Relaxed structures: Fm-3m Co2MnSi(110) on Fm-3m KH(110)

1 cell of Co2MnSi(110) on 1 of KH(110), with [1-10] along [1-10]; the film is strained by +0.9% and +0.9% in the plane and −1.0% along its normal. The learned potential PET-MAD placed the film on the substrate, for up to three pairs of terminations. DFT then relaxed up to 6 Å on each side of the interface, with the rest of the substrate held and the rest of the film rigid, and the same atoms of each slab alone.

The interface (12 Co, 10 H, 10 K, 6 Mn and 6 Si atoms), relaxed in r2SCAN+rVV10:
44
Lattice="3.9764 0 0 0 5.6235 0 0 0 43.2" pbc="T T F"
K 1.989 2.812 6.782
H 1.992 0.001 6.915
K 0.01 0.006 8.744
H 3.97 2.812 8.654
K 1.974 2.811 10.718
H 1.988 0 10.776
K 0 0 12.708
H 0 2.812 12.708
H 1.988 0 14.696
K 1.988 2.812 14.696
K 0 0 16.684
H 0 2.812 16.684
H 1.988 0 18.672
K 1.988 2.812 18.672
K 0.009 0.001 20.531
H 0.007 2.812 20.809
H 2.007 0 22.315
K 1.992 2.812 22.856
K 0.028 5.623 24.047
H 0.054 2.83 25.765
Mn 2.064 2.829 26.546
Co 0.072 1.384 26.74
Co 0.073 4.272 26.745
Si 2.058 0.016 26.772
Co 2.062 1.445 28.644
Co 2.062 4.212 28.645
Mn 0.074 0.017 28.664
Si 0.075 2.828 28.657
Si 2.064 0.017 30.604
Co 0.076 1.424 30.607
Mn 2.064 2.828 30.617
Co 0.076 4.234 30.607
Mn 0.077 0.017 32.572
Co 2.065 1.423 32.572
Si 0.077 2.828 32.572
Co 2.065 4.234 32.572
Si 2.065 0.017 34.523
Co 0.077 1.423 34.523
Mn 2.065 2.828 34.523
Co 0.077 4.234 34.523
Mn 0.077 0.017 36.473
Co 2.065 1.423 36.473
Si 0.077 2.828 36.473
Co 2.065 4.234 36.473

The strained slab of Fm-3m Co2MnSi(110) alone (12 Co, 6 Mn and 6 Si atoms), relaxed in r2SCAN+rVV10:
24
Lattice="3.9764 0 0 0 5.6235 0 0 0 23.04" pbc="T T F"
Mn 2.165 2.831 6.55
Co 0.177 1.347 6.635
Co 0.177 4.315 6.635
Si 2.165 0.019 6.707
Si 0.177 2.831 8.53
Mn 0.177 0.019 8.596
Co 2.165 1.439 8.591
Co 2.165 4.223 8.591
Si 2.165 0.019 10.533
Co 0.177 1.436 10.537
Mn 2.165 2.831 10.544
Co 0.177 4.226 10.537
Mn 0.177 0.019 12.495
Co 2.165 1.425 12.495
Si 0.177 2.831 12.495
Co 2.165 4.237 12.495
Si 2.165 0.019 14.446
Co 0.177 1.425 14.446
Mn 2.165 2.831 14.446
Co 0.177 4.237 14.446
Mn 0.177 0.019 16.397
Co 2.165 1.425 16.397
Si 0.177 2.831 16.397
Co 2.165 4.237 16.397
